Relaxed surfaces of Si3Co2Fe (Cmmm)

Miller indices refer to the conventional cell with roughly a = 3.9 Å, b = 11.7 Å, c = 2.8 Å. A slab's termination, or an adsorbate's site, needn't be the most stable one. Unless it was free, the lattice is the bulk crystal's, which may come from another functional.

A (010) slab with H added as an adsorbate (Co16Fe8HSi24, net moment 11.7 μB), relaxed in r2SCAN with the first 32 atoms held:
49
Lattice="5.5038 3.8744 0 -5.5038 3.8744 0 0 0 23.9453" pbc="T T F"
Si -2.752 1.937 5.804
Si 0 1.937 5.804
Si 2.752 1.937 5.804
Si 0 5.812 5.804
Co -4.128 3.874 5.955
Co -1.376 3.874 5.955
Co 1.376 3.874 5.955
Co 4.128 3.874 5.955
Si 0 0 7.779
Si -2.752 3.874 7.779
Si 0 3.874 7.779
Si 2.752 3.874 7.779
Fe -1.376 1.937 7.851
Fe 1.376 1.937 7.851
Fe -1.376 5.812 7.851
Fe 1.376 5.812 7.851
Si -2.752 1.937 9.735
Si 0 1.937 9.735
Si 2.752 1.937 9.735
Si 0 5.812 9.735
Co -4.128 3.874 9.77
Co -1.376 3.874 9.77
Co 1.376 3.874 9.77
Co 4.128 3.874 9.77
Si 0 0 11.71
Co -1.376 1.937 11.675
Co 1.376 1.937 11.675
Si -2.752 3.874 11.71
Si 0 3.874 11.71
Si 2.752 3.874 11.71
Co -1.376 5.812 11.675
Co 1.376 5.812 11.675
Fe 1.376 3.845 13.614
Fe -4.128 3.904 13.614
Fe -1.376 3.874 13.607
Fe 4.128 3.874 13.607
Si -2.75 1.937 13.658
Si -0.02 1.937 13.667
Si -2.732 5.812 13.667
Si -0.002 5.812 13.658
Co -1.388 1.937 15.527
Co -1.364 5.812 15.527
Co 1.376 5.812 15.466
Co 1.376 1.937 15.554
Si -5.479 3.863 15.619
Si -2.776 3.863 15.619
Si 0.024 3.885 15.619
Si 2.728 3.885 15.619
H 1.376 1.937 17.031

A (010) slab with H added as an adsorbate (Co16Fe8HSi24, net moment 11.6 μB), relaxed in r2SCAN with the first 32 atoms held:
49
Lattice="5.5038 3.8744 0 -5.5038 3.8744 0 0 0 23.9453" pbc="T T F"
Si -2.752 1.937 5.804
Si 0 1.937 5.804
Si 2.752 1.937 5.804
Si 0 5.812 5.804
Co -4.128 3.874 5.955
Co -1.376 3.874 5.955
Co 1.376 3.874 5.955
Co 4.128 3.874 5.955
Si 0 0 7.779
Si -2.752 3.874 7.779
Si 0 3.874 7.779
Si 2.752 3.874 7.779
Fe -1.376 1.937 7.851
Fe 1.376 1.937 7.851
Fe -1.376 5.812 7.851
Fe 1.376 5.812 7.851
Si -2.752 1.937 9.735
Si 0 1.937 9.735
Si 2.752 1.937 9.735
Si 0 5.812 9.735
Co -4.128 3.874 9.77
Co -1.376 3.874 9.77
Co 1.376 3.874 9.77
Co 4.128 3.874 9.77
Si 0 0 11.71
Co -1.376 1.937 11.675
Co 1.376 1.937 11.675
Si -2.752 3.874 11.71
Si 0 3.874 11.71
Si 2.752 3.874 11.71
Co -1.376 5.812 11.675
Co 1.376 5.812 11.675
Si 2.752 1.945 13.644
Fe -4.126 3.871 13.613
Fe -1.378 3.871 13.613
Fe 1.372 3.877 13.606
Fe 4.131 3.877 13.606
Si 2.752 5.81 13.637
Si -0.003 1.937 13.674
Si 0.003 5.812 13.674
Co -1.434 1.924 15.503
Co 1.375 1.936 15.494
Co -1.375 5.811 15.494
Co 1.434 5.798 15.503
Si 2.752 3.826 15.604
Si -2.752 3.948 15.58
Si 0.009 3.876 15.642
Si 5.495 3.876 15.642
H -2.752 2.454 16.551

A (010) slab with H added as an adsorbate (Co16Fe8HSi24, net moment 11.6 μB), relaxed in r2SCAN with the first 32 atoms held:
49
Lattice="5.5038 3.8744 0 -5.5038 3.8744 0 0 0 23.9453" pbc="T T F"
Si -2.752 1.937 5.804
Si 0 1.937 5.804
Si 2.752 1.937 5.804
Si 0 5.812 5.804
Co -4.128 3.874 5.955
Co -1.376 3.874 5.955
Co 1.376 3.874 5.955
Co 4.128 3.874 5.955
Si 0 0 7.779
Si -2.752 3.874 7.779
Si 0 3.874 7.779
Si 2.752 3.874 7.779
Fe -1.376 1.937 7.851
Fe 1.376 1.937 7.851
Fe -1.376 5.812 7.851
Fe 1.376 5.812 7.851
Si -2.752 1.937 9.735
Si 0 1.937 9.735
Si 2.752 1.937 9.735
Si 0 5.812 9.735
Co -4.128 3.874 9.77
Co -1.376 3.874 9.77
Co 1.376 3.874 9.77
Co 4.128 3.874 9.77
Si 0 0 11.71
Co -1.376 1.937 11.675
Co 1.376 1.937 11.675
Si -2.752 3.874 11.71
Si 0 3.874 11.71
Si 2.752 3.874 11.71
Co -1.376 5.812 11.675
Co 1.376 5.812 11.675
Si -2.752 1.937 13.648
Si 2.752 1.937 13.635
Fe -4.13 3.878 13.609
Fe -1.373 3.878 13.609
Fe 1.373 3.871 13.609
Fe 4.13 3.871 13.609
Si 0.002 1.937 13.676
Si -0.002 5.812 13.676
Co -1.376 1.937 15.499
Co 1.449 1.937 15.511
Co -1.449 5.812 15.511
Co 1.376 5.812 15.499
Si 0 0 15.643
Si -2.752 3.822 15.59
Si 0 3.874 15.643
Si 2.752 3.927 15.59
H 2.752 1.937 16.619
